Relaxed point defects in Tl2Ti2O5 (C2/m)

Each is one defect in a periodic cell, named by the atoms that it adds and removes. Nearby atoms may have rearranged, and its site needn't be the most stable one. Unless it was free, the lattice is the bulk crystal's, which may come from another functional.

O in place of one Ti atom (O31Ti11Tl12, charge -6), loosely relaxed in r2SCAN:
54
Lattice="4.6684 -5.6961 6.9459 4.6684 5.6961 6.9459 -6.6187 -5.6961 6.6124" pbc="T T T"
O 1.638 -2.016 3.224
O 1.608 1.996 3.187
O -0.491 -0.076 4.835
O -2.256 -3.749 5.703
O 3.177 -1.76 5.707
O 2.996 1.663 5.714
Tl 0.568 -2.065 5.755
O -4.993 -5.362 6.629
Tl -2.77 -5.591 7.41
Tl -2.309 -1.715 7.425
Tl 3.22 -0.091 7.543
O 0.451 -0.08 7.885
Tl 4.003 -4.099 7.99
O 0.559 -3.911 7.984
Tl 3.304 3.655 7.963
O 3.174 -5.778 9.176
Ti 0.355 -0.027 9.637
Ti 0.327 -7.561 9.652
Ti 0.335 -3.871 9.699
O -1.485 -7.756 9.848
Ti 6.031 -1.853 9.836
Ti 6.071 1.854 9.819
O 0.688 -1.921 10.048
O 0.706 1.867 9.954
O -1.443 -3.671 10.136
O -3.22 -5.705 10.152
O 0.45 -5.733 10.183
O 4.186 -1.898 10.344
O -1.368 -0.033 10.328
O 4.207 1.878 10.258
O 6.234 0 10.484
Ti -3.245 -7.507 10.559
Ti -3.284 -3.913 10.594
O 2.124 -0.023 10.568
O 2.09 -7.642 10.653
O 2.119 -3.82 10.692
Ti 2.481 1.876 10.894
Ti 2.597 -5.74 10.955
Ti 2.437 -1.939 10.955
Tl -0.396 -8.986 12.572
Tl 5.138 -3.733 12.636
O 1.692 -5.723 12.736
Tl -0.62 -5.579 12.671
O 2.241 -1.911 12.708
Tl -0.653 -1.783 12.689
O 7.91 -0.066 12.936
Tl 5.098 0.01 13.224
Tl 2.327 -3.903 14.356
O -0.314 -7.358 14.73
O -0.259 -3.946 14.71
O 5.409 -1.801 14.898
O 1.215 -7.557 17.277
O 1.243 -3.873 17.286
Ti 1.471 -5.717 17.808
